Relaxed surfaces of Pd3Pb3Bi4 (I422)

Miller indices refer to the conventional cell with roughly a = 6.9 Å, c = 41.7 Å. A slab's termination, or an adsorbate's site, needn't be the most stable one. Unless it was free, the lattice is the bulk crystal's, which may come from another functional.

A (110) slab (32 Bi, 24 Pb and 24 Pd atoms), relaxed in r2SCAN with the first 28 atoms held:
80
Lattice="9.7793 0 0 -4.8896 21.0311 0 0 0 24.2783" pbc="T T F"
Pb 2.434 1.506 10.525
Bi 7.319 4.47 10.477
Bi 2.464 7.514 10.484
Pb -2.445 10.516 10.512
Bi 2.425 13.517 10.484
Bi -2.429 16.561 10.477
Pb 2.456 19.525 10.525
Pb 8.948 1.506 12.128
Bi 4.107 4.47 12.124
Bi 5.679 7.514 12.12
Pb 0.818 10.516 12.139
Pb 4.072 10.516 12.139
Bi -0.789 13.517 12.12
Bi 0.783 16.561 12.124
Pb -4.058 19.525 12.128
Pb 5.721 1.506 12.15
Bi 0.783 4.47 12.154
Bi -0.789 7.514 12.159
Bi 5.679 13.517 12.159
Bi 4.107 16.561 12.154
Pb -0.831 19.525 12.15
Pb 2.456 1.506 13.753
Bi 7.35 4.47 13.801
Bi 2.425 7.514 13.795
Pb -2.445 10.516 13.766
Bi 2.464 13.517 13.795
Bi -2.46 16.561 13.801
Pb 2.434 19.525 13.753
Pb -0.754 10.496 7.347
Pb 5.643 10.535 7.347
Pb 0.836 1.651 7.376
Bi 0.557 7.39 7.45
Bi 4.332 13.641 7.45
Pb 4.054 19.38 7.376
Pb 4.21 1.534 7.463
Pb 0.68 19.498 7.463
Bi -0.886 4.515 7.557
Bi 5.775 16.516 7.557
Bi 7.304 7.895 8.549
Bi -2.414 13.136 8.549
Pb 7.339 1.522 8.634
Pb -2.449 19.509 8.634
Bi 2.475 4.242 8.686
Pb 2.445 10.516 8.719
Bi 2.415 16.789 8.686
Pd 0 0 9.663
Pd 4.89 0 9.83
Pd 0.067 3.019 9.834
Pd 0.193 5.918 9.782
Pd -0.073 8.867 9.795
Pd 4.858 9.146 9.811
Pd 0.032 11.885 9.811
Pd 4.963 12.164 9.795
Pd 4.697 15.113 9.782
Pd 4.822 18.012 9.834
Pd 4.903 2.956 9.866
Pd -0.013 18.075 9.866
Pd 0 0 14.342
Pd 4.89 0 14.406
Pd -0.13 2.876 14.365
Pd 4.871 2.988 14.431
Pd 4.884 8.931 14.408
Pd 0.068 9.131 14.359
Pd 4.822 11.9 14.359
Pd 0.006 12.101 14.408
Pd 0.019 18.043 14.431
Pd 5.02 18.155 14.365
Pd 4.903 5.97 14.537
Pd -0.013 15.061 14.537
Pb 7.268 1.527 15.453
Bi 2.605 4.408 15.514
Bi 7.242 7.584 15.454
Pb 2.445 10.516 15.465
Bi -2.352 13.447 15.454
Bi 2.285 16.623 15.514
Pb -2.379 19.504 15.453
Bi 5.323 4.408 16.857
Bi 4.565 7.539 16.858
Bi 0.325 13.492 16.858
Bi -0.433 16.623 16.857

A (110) slab (32 Bi, 24 Pb and 24 Pd atoms), relaxed in r2SCAN with the first 50 atoms held:
80
Lattice="9.7793 0 0 -4.8896 21.0311 0 0 0 24.2783" pbc="T T F"
Pb 0.836 1.651 6.126
Pb -0.754 10.496 6.097
Pb 5.643 10.535 6.097
Pb 4.054 19.38 6.126
Pb 4.21 1.534 6.213
Bi 0.557 7.39 6.2
Bi 4.332 13.641 6.2
Pb 0.68 19.498 6.213
Bi -0.886 4.515 6.307
Bi 5.775 16.516 6.307
Bi 7.304 7.895 7.299
Bi -2.414 13.136 7.299
Pb 7.339 1.522 7.384
Bi 2.475 4.242 7.436
Bi 2.415 16.789 7.436
Pb -2.449 19.509 7.384
Pb 2.445 10.516 7.469
Pd 0 0 8.413
Pd 0.193 5.918 8.532
Pd -0.073 8.867 8.545
Pd 4.963 12.164 8.545
Pd 4.697 15.113 8.532
Pd 4.89 0 8.58
Pd 0.067 3.019 8.584
Pd 4.903 2.956 8.616
Pd 4.858 9.146 8.561
Pd 0.032 11.885 8.561
Pd 4.822 18.012 8.584
Pd -0.013 18.075 8.616
Bi 7.319 4.47 9.227
Bi 2.464 7.514 9.234
Bi 2.425 13.517 9.234
Bi -2.429 16.561 9.227
Pb 2.434 1.506 9.275
Pb -2.445 10.516 9.262
Pb 2.456 19.525 9.275
Pb 5.721 1.506 10.9
Pb 8.948 1.506 10.878
Bi 0.783 4.47 10.904
Bi 4.107 4.47 10.874
Bi -0.789 7.514 10.909
Bi 5.679 7.514 10.87
Pb 0.818 10.516 10.889
Pb 4.072 10.516 10.889
Bi -0.789 13.517 10.87
Bi 5.679 13.517 10.909
Bi 0.783 16.561 10.874
Bi 4.107 16.561 10.904
Pb -4.058 19.525 10.878
Pb -0.831 19.525 10.9
Bi 2.357 7.566 12.643
Bi 2.533 13.465 12.643
Pb 2.46 1.543 12.738
Bi 7.439 4.436 12.681
Pb -2.445 10.516 12.735
Bi -2.549 16.595 12.681
Pb 2.43 19.488 12.738
Pd 0 0 13.111
Pd -0.084 2.837 13.142
Pd 0.033 9.155 13.128
Pd 4.856 11.876 13.128
Pd 4.974 18.194 13.142
Pd 4.89 0 13.164
Pd 4.902 3 13.194
Pd 4.877 8.924 13.174
Pd 0.013 12.107 13.174
Pd -0.012 18.031 13.194
Pd 4.961 5.976 13.263
Pd -0.071 15.055 13.263
Pb 7.286 1.511 14.27
Bi 2.681 4.495 14.325
Bi 7.224 7.554 14.28
Pb 2.445 10.516 14.286
Bi -2.335 13.477 14.28
Bi 2.208 16.536 14.325
Pb -2.397 19.52 14.27
Bi 5.468 4.419 15.582
Bi 4.468 7.513 15.576
Bi 0.422 13.518 15.576
Bi -0.578 16.612 15.582

A (110) slab (32 Bi, 24 Pb and 24 Pd atoms), relaxed in r2SCAN with the first 44 atoms held:
80
Lattice="9.7793 0 0 -4.8896 21.0311 0 0 0 24.2783" pbc="T T F"
Bi 5.323 4.408 6.171
Bi 4.565 7.539 6.17
Bi 0.325 13.492 6.17
Bi -0.433 16.623 6.171
Bi 2.605 4.408 7.514
Bi 2.285 16.623 7.514
Pb 7.268 1.527 7.576
Bi 7.242 7.584 7.574
Pb 2.445 10.516 7.563
Bi -2.352 13.447 7.574
Pb -2.379 19.504 7.576
Pd 4.903 5.97 8.491
Pd -0.013 15.061 8.491
Pd 4.89 0 8.622
Pd 4.871 2.988 8.597
Pd 4.884 8.931 8.62
Pd 0.006 12.101 8.62
Pd 0.019 18.043 8.597
Pd 0 0 8.686
Pd -0.13 2.876 8.663
Pd 0.068 9.131 8.669
Pd 4.822 11.9 8.669
Pd 5.02 18.155 8.663
Bi 7.35 4.47 9.227
Bi 2.425 7.514 9.234
Bi 2.464 13.517 9.234
Bi -2.46 16.561 9.227
Pb 2.456 1.506 9.275
Pb -2.445 10.516 9.262
Pb 2.434 19.525 9.275
Pb 5.721 1.506 10.878
Pb 8.948 1.506 10.9
Bi 0.783 4.47 10.874
Bi 4.107 4.47 10.904
Bi -0.789 7.514 10.87
Bi 5.679 7.514 10.909
Pb 0.818 10.516 10.889
Pb 4.072 10.516 10.889
Bi -0.789 13.517 10.909
Bi 5.679 13.517 10.87
Bi 0.783 16.561 10.904
Bi 4.107 16.561 10.874
Pb -4.058 19.525 10.9
Pb -0.831 19.525 10.878
Pb -2.445 10.516 12.469
Pb 2.43 1.38 12.551
Pb 2.46 19.651 12.551
Bi 2.487 7.669 12.725
Bi 2.403 13.362 12.725
Bi 7.328 4.464 12.825
Bi -2.438 16.567 12.825
Pd 4.908 2.924 13.169
Pd 0.077 3.01 13.213
Pd 0.227 5.904 13.231
Pd 4.662 15.127 13.231
Pd 4.812 18.021 13.213
Pd -0.018 18.107 13.169
Pd 4.89 0 13.255
Pd -0.127 8.844 13.253
Pd 4.905 9.188 13.251
Pd -0.015 11.843 13.251
Pd 5.016 12.187 13.253
Pd 0 0 13.411
Bi 2.517 4.182 14.298
Bi 2.373 16.849 14.298
Pb 7.351 1.521 14.502
Bi 7.217 7.94 14.472
Pb 2.445 10.516 14.451
Bi -2.327 13.091 14.472
Pb -2.461 19.51 14.502
Bi -0.818 4.577 15.519
Bi 0.77 7.409 15.513
Bi 4.12 13.622 15.513
Bi 5.708 16.454 15.519
Pb 4.227 1.548 15.608
Pb 0.663 19.483 15.608
Pb 0.849 1.66 15.68
Pb -0.753 10.425 15.718
Pb 5.643 10.606 15.718
Pb 4.04 19.371 15.68

A (110) slab with H added as an adsorbate (32 Bi, 1 H, 24 Pb and 24 Pd atoms), relaxed in r2SCAN with the first 50 atoms held:
81
Lattice="9.7793 0 0 -4.8896 21.0311 0 0 0 24.2783" pbc="T T F"
Pb 0.836 1.651 6.126
Pb -0.754 10.496 6.097
Pb 5.643 10.535 6.097
Pb 4.054 19.38 6.126
Pb 4.21 1.534 6.213
Bi 0.557 7.39 6.2
Bi 4.332 13.641 6.2
Pb 0.68 19.498 6.213
Bi -0.886 4.515 6.307
Bi 5.775 16.516 6.307
Bi 7.304 7.895 7.299
Bi -2.414 13.136 7.299
Pb 7.339 1.522 7.384
Bi 2.475 4.242 7.436
Bi 2.415 16.789 7.436
Pb -2.449 19.509 7.384
Pb 2.445 10.516 7.469
Pd 0 0 8.413
Pd 0.193 5.918 8.532
Pd -0.073 8.867 8.545
Pd 4.963 12.164 8.545
Pd 4.697 15.113 8.532
Pd 4.89 0 8.58
Pd 0.067 3.019 8.584
Pd 4.903 2.956 8.616
Pd 4.858 9.146 8.561
Pd 0.032 11.885 8.561
Pd 4.822 18.012 8.584
Pd -0.013 18.075 8.616
Bi 7.319 4.47 9.227
Bi 2.464 7.514 9.234
Bi 2.425 13.517 9.234
Bi -2.429 16.561 9.227
Pb 2.434 1.506 9.275
Pb -2.445 10.516 9.262
Pb 2.456 19.525 9.275
Pb 5.721 1.506 10.9
Pb 8.948 1.506 10.878
Bi 0.783 4.47 10.904
Bi 4.107 4.47 10.874
Bi -0.789 7.514 10.909
Bi 5.679 7.514 10.87
Pb 0.818 10.516 10.889
Pb 4.072 10.516 10.889
Bi -0.789 13.517 10.87
Bi 5.679 13.517 10.909
Bi 0.783 16.561 10.874
Bi 4.107 16.561 10.904
Pb -4.058 19.525 10.878
Pb -0.831 19.525 10.9
Pb 2.401 19.518 12.635
Bi 7.409 4.394 12.716
Bi 2.367 7.55 12.656
Pb -2.442 10.508 12.684
Bi 2.527 13.47 12.658
Bi -2.52 16.654 12.702
Pb 2.44 1.405 12.835
Pd -0.021 2.863 13.127
Pd 0.037 9.141 13.131
Pd 4.861 11.884 13.13
Pd 9.649 0.051 13.217
Pd 4.835 2.971 13.17
Pd 4.875 8.918 13.164
Pd 0.018 12.106 13.155
Pd 0.105 17.987 13.197
Pd 4.964 18.239 13.212
Pd 0.003 21.002 13.213
Pd 4.902 5.963 13.27
Pd -0.053 15.051 13.299
Bi 7.272 7.539 14.197
Bi -2.411 13.485 14.185
Bi 2.404 16.546 14.21
H 4.888 19.669 14.216
Pb 7.246 1.533 14.312
Bi 2.561 4.405 14.268
Pb 2.451 10.503 14.278
Pb -2.13 19.332 14.493
Bi 5.307 4.388 15.592
Bi 4.59 7.527 15.601
Bi 0.246 13.464 15.617
Bi -0.25 16.614 15.677

A (110) slab with H added as an adsorbate (32 Bi, 1 H, 24 Pb and 24 Pd atoms), relaxed in r2SCAN with the first 50 atoms held:
81
Lattice="9.7793 0 0 -4.8896 21.0311 0 0 0 24.2783" pbc="T T F"
Pb 0.836 1.651 6.126
Pb -0.754 10.496 6.097
Pb 5.643 10.535 6.097
Pb 4.054 19.38 6.126
Pb 4.21 1.534 6.213
Bi 0.557 7.39 6.2
Bi 4.332 13.641 6.2
Pb 0.68 19.498 6.213
Bi -0.886 4.515 6.307
Bi 5.775 16.516 6.307
Bi 7.304 7.895 7.299
Bi -2.414 13.136 7.299
Pb 7.339 1.522 7.384
Bi 2.475 4.242 7.436
Bi 2.415 16.789 7.436
Pb -2.449 19.509 7.384
Pb 2.445 10.516 7.469
Pd 0 0 8.413
Pd 0.193 5.918 8.532
Pd -0.073 8.867 8.545
Pd 4.963 12.164 8.545
Pd 4.697 15.113 8.532
Pd 4.89 0 8.58
Pd 0.067 3.019 8.584
Pd 4.903 2.956 8.616
Pd 4.858 9.146 8.561
Pd 0.032 11.885 8.561
Pd 4.822 18.012 8.584
Pd -0.013 18.075 8.616
Bi 7.319 4.47 9.227
Bi 2.464 7.514 9.234
Bi 2.425 13.517 9.234
Bi -2.429 16.561 9.227
Pb 2.434 1.506 9.275
Pb -2.445 10.516 9.262
Pb 2.456 19.525 9.275
Pb 5.721 1.506 10.9
Pb 8.948 1.506 10.878
Bi 0.783 4.47 10.904
Bi 4.107 4.47 10.874
Bi -0.789 7.514 10.909
Bi 5.679 7.514 10.87
Pb 0.818 10.516 10.889
Pb 4.072 10.516 10.889
Bi -0.789 13.517 10.87
Bi 5.679 13.517 10.909
Bi 0.783 16.561 10.874
Bi 4.107 16.561 10.904
Pb -4.058 19.525 10.878
Pb -0.831 19.525 10.9
Bi 7.365 4.434 12.627
Bi 2.424 7.462 12.599
Bi 2.602 13.473 12.658
Bi -2.541 16.606 12.738
Pb 2.429 1.566 12.787
Pb 2.433 19.528 12.829
Pb 7.346 10.109 12.938
Pd 0.036 0.001 13.119
Pd -0.171 2.836 13.128
Pd 4.738 8.957 13.144
Pd 4.986 11.853 13.119
Pd 0.097 12.085 13.135
Pd 4.943 18.198 13.128
Pd 4.878 0.012 13.174
Pd 4.852 2.989 13.175
Pd 4.931 6.004 13.227
Pd 0.158 9.116 13.174
Pd 0.017 18.049 13.184
Pd -0.011 15.041 13.255
Bi -2.322 13.278 14.086
H -0.887 6.006 14.168
Pb 7.202 1.62 14.312
Pb 2.466 10.56 14.263
Pb -2.39 19.517 14.283
Bi 2.707 4.507 14.352
Bi 2.205 16.551 14.352
Bi -0.83 7.534 15.163
Bi 5.891 7.636 15.285
Bi 5.477 4.476 15.57
Bi 0.354 13.486 15.562
Bi -0.609 16.617 15.553

A (110) slab (32 Bi, 24 Pb and 24 Pd atoms), relaxed in r2SCAN with the first 50 atoms held:
80
Lattice="9.7793 0 0 -4.8896 21.0311 0 0 0 24.2783" pbc="T T F"
Pb 0.836 1.651 6.126
Pb -0.754 10.496 6.097
Pb 5.643 10.535 6.097
Pb 4.054 19.38 6.126
Pb 4.21 1.534 6.213
Bi 0.557 7.39 6.2
Bi 4.332 13.641 6.2
Pb 0.68 19.498 6.213
Bi -0.886 4.515 6.307
Bi 5.775 16.516 6.307
Bi 7.304 7.895 7.299
Bi -2.414 13.136 7.299
Pb 7.339 1.522 7.384
Bi 2.475 4.242 7.436
Bi 2.415 16.789 7.436
Pb -2.449 19.509 7.384
Pb 2.445 10.516 7.469
Pd 0 0 8.413
Pd 0.193 5.918 8.532
Pd -0.073 8.867 8.545
Pd 4.963 12.164 8.545
Pd 4.697 15.113 8.532
Pd 4.89 0 8.58
Pd 0.067 3.019 8.584
Pd 4.903 2.956 8.616
Pd 4.858 9.146 8.561
Pd 0.032 11.885 8.561
Pd 4.822 18.012 8.584
Pd -0.013 18.075 8.616
Bi 7.319 4.47 9.227
Bi 2.464 7.514 9.234
Bi 2.425 13.517 9.234
Bi -2.429 16.561 9.227
Pb 2.434 1.506 9.275
Pb -2.445 10.516 9.262
Pb 2.456 19.525 9.275
Pb 5.721 1.506 10.9
Pb 8.948 1.506 10.878
Bi 0.783 4.47 10.904
Bi 4.107 4.47 10.874
Bi -0.789 7.514 10.909
Bi 5.679 7.514 10.87
Pb 0.818 10.516 10.889
Pb 4.072 10.516 10.889
Bi -0.789 13.517 10.87
Bi 5.679 13.517 10.909
Bi 0.783 16.561 10.874
Bi 4.107 16.561 10.904
Pb -4.058 19.525 10.878
Pb -0.831 19.525 10.9
Bi 7.43 4.417 12.713
Bi 2.365 7.569 12.659
Pb -2.448 10.53 12.691
Bi 2.532 13.472 12.652
Bi -2.542 16.602 12.671
Pb 2.459 1.49 12.774
Pb 2.44 19.478 12.754
Pd 9.747 0.001 13.124
Pd -0.041 2.848 13.133
Pd 0.019 9.149 13.128
Pd 4.852 11.887 13.135
Pd 4.99 18.201 13.146
Pd 4.874 2.986 13.188
Pd 4.886 8.924 13.168
Pd 0.014 12.107 13.17
Pd 0.002 18.031 13.197
Pd 0.008 21.011 13.173
Pd 4.925 5.981 13.26
Pd -0.078 15.055 13.291
Bi 7.269 7.561 14.214
Pb 7.308 1.511 14.26
Bi 2.612 4.461 14.278
Pb 2.444 10.53 14.286
Bi -2.347 13.462 14.283
Bi 2.201 16.539 14.341
Pb -2.381 19.475 14.33
Bi 5.369 4.427 15.595
Bi 4.566 7.516 15.606
Bi 0.41 13.486 15.573
Bi -0.6 16.638 15.579

A (110) slab with CO added as an adsorbate (32 Bi, 1 C, 1 O, 24 Pb and 24 Pd atoms), relaxed in r2SCAN with the first 50 atoms held:
82
Lattice="9.7793 0 0 -4.8896 21.0311 0 0 0 24.2783" pbc="T T F"
Pb 0.836 1.651 6.126
Pb -0.754 10.496 6.097
Pb 5.643 10.535 6.097
Pb 4.054 19.38 6.126
Pb 4.21 1.534 6.213
Bi 0.557 7.39 6.2
Bi 4.332 13.641 6.2
Pb 0.68 19.498 6.213
Bi -0.886 4.515 6.307
Bi 5.775 16.516 6.307
Bi 7.304 7.895 7.299
Bi -2.414 13.136 7.299
Pb 7.339 1.522 7.384
Bi 2.475 4.242 7.436
Bi 2.415 16.789 7.436
Pb -2.449 19.509 7.384
Pb 2.445 10.516 7.469
Pd 0 0 8.413
Pd 0.193 5.918 8.532
Pd -0.073 8.867 8.545
Pd 4.963 12.164 8.545
Pd 4.697 15.113 8.532
Pd 4.89 0 8.58
Pd 0.067 3.019 8.584
Pd 4.903 2.956 8.616
Pd 4.858 9.146 8.561
Pd 0.032 11.885 8.561
Pd 4.822 18.012 8.584
Pd -0.013 18.075 8.616
Bi 7.319 4.47 9.227
Bi 2.464 7.514 9.234
Bi 2.425 13.517 9.234
Bi -2.429 16.561 9.227
Pb 2.434 1.506 9.275
Pb -2.445 10.516 9.262
Pb 2.456 19.525 9.275
Pb 5.721 1.506 10.9
Pb 8.948 1.506 10.878
Bi 0.783 4.47 10.904
Bi 4.107 4.47 10.874
Bi -0.789 7.514 10.909
Bi 5.679 7.514 10.87
Pb 0.818 10.516 10.889
Pb 4.072 10.516 10.889
Bi -0.789 13.517 10.87
Bi 5.679 13.517 10.909
Bi 0.783 16.561 10.874
Bi 4.107 16.561 10.904
Pb -4.058 19.525 10.878
Pb -0.831 19.525 10.9
Pb 2.512 1.504 12.574
Bi 7.406 4.322 12.721
Bi 2.371 7.57 12.655
Pb -2.441 10.525 12.686
Bi 2.529 13.478 12.66
Bi -2.512 16.653 12.713
Pb 2.461 19.65 12.889
Pd 4.884 8.933 13.15
Pd 0.035 9.147 13.131
Pd 4.856 11.887 13.131
Pd 4.891 18.171 13.121
Pd 4.87 0.022 13.229
Pd 4.738 3.074 13.203
Pd 0.012 12.112 13.159
Pd 0.087 18.052 13.161
Pd 4.95 5.989 13.318
Pd -0.01 15.069 13.268
Pd -0.15 2.637 13.401
Pd -4.691 20.918 13.443
Bi 2.425 4.496 14.179
Bi 7.323 7.52 14.164
Bi -2.371 13.51 14.199
Pb 2.45 10.522 14.289
Bi 2.349 16.635 14.273
Pb -2.266 19.462 14.375
Pb 6.808 1.717 14.575
C 0.247 1.289 14.882
Bi 4.686 7.604 15.615
Bi 0.317 13.49 15.592
Bi -0.406 16.638 15.589
Bi 5.028 4.426 15.714
O 0.468 1.339 16.026

A (110) slab with CO added as an adsorbate (32 Bi, 1 C, 1 O, 24 Pb and 24 Pd atoms), relaxed in r2SCAN with the first 50 atoms held:
82
Lattice="9.7793 0 0 -4.8896 21.0311 0 0 0 24.2783" pbc="T T F"
Pb 0.836 1.651 6.126
Pb -0.754 10.496 6.097
Pb 5.643 10.535 6.097
Pb 4.054 19.38 6.126
Pb 4.21 1.534 6.213
Bi 0.557 7.39 6.2
Bi 4.332 13.641 6.2
Pb 0.68 19.498 6.213
Bi -0.886 4.515 6.307
Bi 5.775 16.516 6.307
Bi 7.304 7.895 7.299
Bi -2.414 13.136 7.299
Pb 7.339 1.522 7.384
Bi 2.475 4.242 7.436
Bi 2.415 16.789 7.436
Pb -2.449 19.509 7.384
Pb 2.445 10.516 7.469
Pd 0 0 8.413
Pd 0.193 5.918 8.532
Pd -0.073 8.867 8.545
Pd 4.963 12.164 8.545
Pd 4.697 15.113 8.532
Pd 4.89 0 8.58
Pd 0.067 3.019 8.584
Pd 4.903 2.956 8.616
Pd 4.858 9.146 8.561
Pd 0.032 11.885 8.561
Pd 4.822 18.012 8.584
Pd -0.013 18.075 8.616
Bi 7.319 4.47 9.227
Bi 2.464 7.514 9.234
Bi 2.425 13.517 9.234
Bi -2.429 16.561 9.227
Pb 2.434 1.506 9.275
Pb -2.445 10.516 9.262
Pb 2.456 19.525 9.275
Pb 5.721 1.506 10.9
Pb 8.948 1.506 10.878
Bi 0.783 4.47 10.904
Bi 4.107 4.47 10.874
Bi -0.789 7.514 10.909
Bi 5.679 7.514 10.87
Pb 0.818 10.516 10.889
Pb 4.072 10.516 10.889
Bi -0.789 13.517 10.87
Bi 5.679 13.517 10.909
Bi 0.783 16.561 10.874
Bi 4.107 16.561 10.904
Pb -4.058 19.525 10.878
Pb -0.831 19.525 10.9
Bi 7.414 4.287 12.578
Pb 2.451 1.613 12.733
Bi 2.357 7.616 12.683
Pb -2.446 10.568 12.69
Bi 2.508 13.465 12.671
Bi -2.53 16.614 12.716
Pb 2.434 19.568 12.739
Pd 4.904 8.949 13.144
Pd 0.012 9.154 13.132
Pd 4.843 11.898 13.131
Pd 4.91 18.133 13.132
Pd -4.762 20.961 13.098
Pd 4.812 0.009 13.163
Pd 4.843 3.034 13.208
Pd -0.018 12.123 13.173
Pd 0.017 18.04 13.18
Pd 5.294 6.019 13.33
Pd -0.045 15.056 13.263
Pd -0.197 2.701 13.412
Pb 2.436 10.511 14.324
Bi -2.379 13.508 14.261
Bi 2.299 16.605 14.256
Pb -2.419 19.541 14.258
Pb 7.007 1.429 14.441
Bi 7.275 7.715 14.385
Bi 3.038 4.77 14.53
C 0.154 3.031 15.277
Bi 5.879 4.296 15.549
Bi 4.41 7.659 15.518
Bi 0.333 13.519 15.614
Bi -0.453 16.614 15.594
O 0.208 3.127 16.418
